Relaxed point defects in ZrO2 (Pca21)

Each is one defect in a periodic cell, named by the atoms that it adds and removes. Nearby atoms may have rearranged, and its site needn't be the most stable one. Unless it was free, the lattice is the bulk crystal's, which may come from another functional.

As in place of one Zr atom (AsO64Zr31, charge +1), loosely relaxed in HSE06:
96
Lattice="10.5737 0 0 5.2868 -10.1458 0 5.2868 0 -10.1966" pbc="T T T"
Zr 16.011 -8.941 -10.165
Zr 10.752 -3.921 -10.185
Zr 18.653 -6.327 -10.127
Zr 13.394 -6.224 -10.149
Zr 8.124 -1.262 -10.12
As 10.954 -8.843 -10.031
O 20.193 -9.854 -9.182
O 6.793 -0.033 -8.982
O 14.728 -9.994 -8.899
O 12.037 -5.226 -8.874
O 17.324 -5.235 -8.904
O 9.398 -4.888 -8.88
O 14.671 -4.869 -8.898
O 12.105 -0.115 -8.893
O 11.278 -7.935 -8.477
O 16.602 -7.887 -8.402
O 13.96 -7.257 -8.37
O 6.081 -2.799 -8.446
O 11.354 -2.822 -8.443
O 8.699 -2.207 -8.371
O 13.985 -2.122 -8.379
O 8.659 -7.232 -8.33
Zr 5.17 -1.143 -7.712
Zr 13.138 -8.939 -7.612
Zr 18.347 -8.891 -7.613
Zr 10.421 -6.217 -7.593
Zr 15.709 -6.233 -7.612
Zr 7.78 -3.889 -7.615
Zr 13.075 -3.833 -7.616
Zr 10.477 -1.186 -7.615
O 9.165 -9.955 -6.459
O 14.451 -9.968 -6.372
O 6.529 -0.165 -6.41
O 6.488 -5.227 -6.348
O 11.778 -5.204 -6.34
O 9.133 -4.906 -6.345
O 14.418 -4.884 -6.342
O 11.801 -0.157 -6.323
O 12.477 -7.905 -5.892
O 12.488 -2.828 -5.858
O 4.581 -2.178 -5.88
O 9.862 -2.213 -5.872
O 7.201 -7.927 -5.839
O 9.847 -7.282 -5.833
O 15.132 -7.288 -5.843
O 7.205 -2.866 -5.85
Zr 10.74 -8.971 -5.114
Zr 16.017 -8.958 -5.069
Zr 8.091 -6.264 -5.064
Zr 13.384 -6.252 -5.073
Zr 5.436 -3.85 -5.078
Zr 8.104 -1.194 -5.102
Zr 13.401 -1.169 -5.103
Zr 10.736 -3.857 -5.041
O 14.653 -9.979 -3.859
O 9.352 -9.966 -3.844
O 6.715 -5.256 -3.796
O 12.03 -5.252 -3.799
O 9.375 -4.94 -3.806
O 14.671 -4.918 -3.792
O 6.707 -0.195 -3.839
O 12.016 -0.205 -3.731
O 3.377 -2.254 -3.354
O 8.679 -2.274 -3.373
O 6.019 -7.927 -3.305
O 11.269 -7.935 -3.334
O 13.955 -7.302 -3.283
O 6.014 -2.868 -3.29
O 11.302 -2.886 -3.27
O 8.611 -7.293 -3.249
Zr 13.012 -8.972 -2.56
Zr 7.773 -3.895 -2.552
Zr 5.079 -1.204 -2.555
Zr 7.712 -8.956 -2.5
Zr 5.135 -6.289 -2.546
Zr 10.406 -6.279 -2.531
Zr 13.056 -3.904 -2.534
Zr 10.34 -1.176 -2.506
O 8.829 -0.1 -1.474
O 8.977 -10.072 -1.269
O 11.765 -5.25 -1.25
O 9.129 -4.91 -1.253
O 6.145 -10.044 -1.176
O 6.494 -5.313 -1.237
O 3.85 -5.068 -1.232
O 6.32 -0.159 -1.246
O 12.48 -7.934 -0.76
O 9.795 -7.318 -0.758
O 7.189 -2.891 -0.775
O 1.898 -2.818 -0.795
O 4.529 -2.3 -0.777
O 9.827 -2.259 -0.754
O 7.183 -8.002 -0.557
O 4.654 -7.602 -0.632
Zr 10.742 -3.884 -0.009
Zr 8.052 -1.218 -0.02

As in place of one Zr atom (AsO64Zr31, atomic moments summing to 0.8 μB), loosely relaxed in HSE06:
96
Lattice="10.5737 0 0 5.2868 -10.1458 0 5.2868 0 -10.1966" pbc="T T T"
Zr 13.394 -6.217 -10.161
Zr 18.63 -6.274 -10.146
As 10.873 -8.654 -9.991
O 19.949 -9.872 -8.975
O 14.662 -9.962 -8.929
O 12.001 -5.233 -8.893
O 17.285 -5.238 -8.9
O 14.641 -4.889 -8.911
O 9.353 -4.847 -8.901
O 12.012 -0.157 -8.941
O 6.737 -0.102 -8.93
O 11.258 -7.891 -8.426
O 16.575 -7.919 -8.398
O 13.921 -7.264 -8.37
O 11.299 -2.855 -8.414
O 6.005 -2.835 -8.399
O 8.634 -2.171 -8.372
O 13.941 -2.154 -8.382
O 8.624 -7.208 -8.323
Zr 18.342 -8.941 -7.671
Zr 10.418 -1.183 -7.668
Zr 5.129 -1.125 -7.703
Zr 13.106 -8.975 -7.629
Zr 15.694 -6.252 -7.623
Zr 10.363 -6.16 -7.596
Zr 7.748 -3.848 -7.641
Zr 13.051 -3.847 -7.632
O 14.441 -9.964 -6.384
O 9.15 -9.945 -6.399
O 6.471 -5.234 -6.354
O 9.113 -4.881 -6.352
O 14.4 -4.889 -6.358
O 6.505 -0.159 -6.39
O 11.79 -0.164 -6.402
O 11.758 -5.208 -6.343
O 12.486 -7.92 -5.87
O 4.576 -2.185 -5.868
O 9.866 -2.198 -5.862
O 7.207 -7.935 -5.839
O 9.854 -7.257 -5.827
O 15.135 -7.271 -5.828
O 7.205 -2.866 -5.834
O 12.491 -2.849 -5.845
Zr 10.738 -8.953 -5.105
Zr 16.034 -8.965 -5.108
Zr 8.082 -6.272 -5.073
Zr 13.375 -6.255 -5.077
Zr 5.435 -3.862 -5.096
Zr 8.109 -1.196 -5.098
Zr 13.398 -1.176 -5.127
Zr 10.731 -3.852 -5.047
O 14.659 -9.969 -3.862
O 12.011 -0.164 -3.878
O 9.357 -9.975 -3.834
O 6.713 -5.259 -3.803
O 12.023 -5.247 -3.803
O 9.37 -4.923 -3.81
O 14.666 -4.906 -3.81
O 6.718 -0.188 -3.839
O 6.003 -7.96 -3.261
O 11.281 -7.942 -3.309
O 8.619 -7.291 -3.254
O 13.951 -7.281 -3.26
O 6.005 -2.877 -3.29
O 11.303 -2.878 -3.261
O 8.666 -2.251 -3.348
O 3.364 -2.221 -3.319
Zr 13.052 -8.987 -2.561
Zr 5.143 -6.265 -2.56
Zr 5.115 -1.192 -2.558
Zr 7.738 -9.03 -2.546
Zr 10.394 -6.279 -2.54
Zr 7.771 -3.879 -2.55
Zr 13.058 -3.892 -2.524
Zr 10.413 -1.152 -2.51
O 14.289 -10.124 -1.409
O 1.34 -0.329 -1.367
O 9.156 -9.956 -1.276
O 6.503 -5.284 -1.251
O 11.763 -5.275 -1.258
O 3.855 -4.995 -1.258
O 9.13 -4.892 -1.259
O 6.443 -0.169 -1.282
O 7.201 -2.872 -0.758
O 4.542 -2.231 -0.771
O 12.507 -7.944 -0.74
O 9.802 -7.282 -0.732
O 1.957 -2.935 -0.702
O 9.859 -2.226 -0.737
O 7.14 -8.017 -0.603
O 4.638 -7.325 -0.571
Zr 10.731 -8.962 -0.01
Zr 5.452 -3.885 -0.007
Zr 10.743 -3.883 -0.002
Zr 2.78 -1.167 -0.029
Zr 8.096 -1.166 -0.028

As in place of one Zr atom (AsO64Zr31, charge -1), loosely relaxed in HSE06:
96
Lattice="10.5737 0 0 5.2868 -10.1458 0 5.2868 0 -10.1966" pbc="T T T"
Zr 13.403 -6.214 -10.172
Zr 18.649 -6.247 -10.166
Zr 16.032 -3.878 -10.181
Zr 13.385 -1.157 -10.188
As 10.857 -8.583 -10.139
O 14.64 -9.961 -8.929
O 17.293 -5.253 -8.899
O 12.009 -5.234 -8.907
O 9.358 -4.864 -8.907
O 14.656 -4.916 -8.909
O 11.948 -0.19 -8.942
O 19.795 -10.005 -8.848
O 6.771 -0.23 -8.846
O 11.293 -7.874 -8.482
O 16.578 -7.939 -8.387
O 13.934 -7.286 -8.389
O 8.637 -7.239 -8.351
O 5.994 -2.87 -8.374
O 11.293 -2.871 -8.395
O 13.948 -2.25 -8.396
O 8.659 -2.21 -8.369
Zr 13.062 -8.995 -7.653
Zr 18.342 -8.983 -7.678
Zr 10.399 -1.188 -7.674
Zr 5.108 -1.129 -7.694
Zr 15.695 -6.273 -7.628
Zr 10.37 -6.198 -7.623
Zr 7.746 -3.859 -7.642
Zr 13.049 -3.875 -7.63
O 14.428 -9.967 -6.387
O 6.471 -5.243 -6.354
O 9.115 -4.887 -6.357
O 14.4 -4.905 -6.36
O 6.481 -0.154 -6.357
O 11.788 -0.178 -6.405
O 9.144 -9.944 -6.339
O 11.751 -5.231 -6.347
O 12.479 -7.923 -5.868
O 4.565 -2.197 -5.853
O 7.208 -7.937 -5.832
O 9.855 -7.264 -5.842
O 15.131 -7.273 -5.823
O 7.209 -2.866 -5.829
O 12.493 -2.865 -5.83
O 9.864 -2.195 -5.847
Zr 10.729 -8.954 -5.092
Zr 16.036 -8.966 -5.114
Zr 8.085 -6.274 -5.082
Zr 13.37 -6.263 -5.079
Zr 5.438 -3.865 -5.102
Zr 10.728 -3.859 -5.062
Zr 8.105 -1.188 -5.095
Zr 13.393 -1.185 -5.109
O 14.659 -9.958 -3.856
O 12.007 -0.147 -3.89
O 9.362 -9.978 -3.807
O 6.723 -5.246 -3.81
O 12.017 -5.242 -3.806
O 9.37 -4.911 -3.813
O 14.66 -4.892 -3.822
O 6.721 -0.183 -3.824
O 5.999 -7.945 -3.264
O 11.288 -7.934 -3.299
O 8.643 -7.288 -3.279
O 13.945 -7.266 -3.254
O 5.999 -2.868 -3.291
O 11.291 -2.868 -3.265
O 3.36 -2.209 -3.299
O 8.66 -2.235 -3.34
Zr 7.751 -9.019 -2.554
Zr 13.055 -8.982 -2.551
Zr 5.142 -6.234 -2.563
Zr 10.401 -6.265 -2.543
Zr 7.768 -3.866 -2.545
Zr 13.047 -3.877 -2.526
Zr 5.122 -1.183 -2.537
Zr 10.413 -1.147 -2.501
O 14.29 -10.123 -1.397
O 1.405 -0.374 -1.41
O 9.172 -9.922 -1.261
O 11.77 -5.269 -1.26
O 6.508 -5.24 -1.267
O 3.849 -4.905 -1.274
O 9.136 -4.879 -1.263
O 6.45 -0.151 -1.277
O 7.198 -2.858 -0.756
O 4.555 -2.2 -0.751
O 7.182 -7.937 -0.703
O 12.532 -7.945 -0.726
O 9.84 -7.257 -0.734
O 1.955 -2.942 -0.682
O 9.87 -2.217 -0.729
O 4.657 -7.147 -0.62
Zr 10.725 -8.957 -0.005
Zr 5.451 -3.871 -0.005
Zr 2.772 -1.157 -0.016
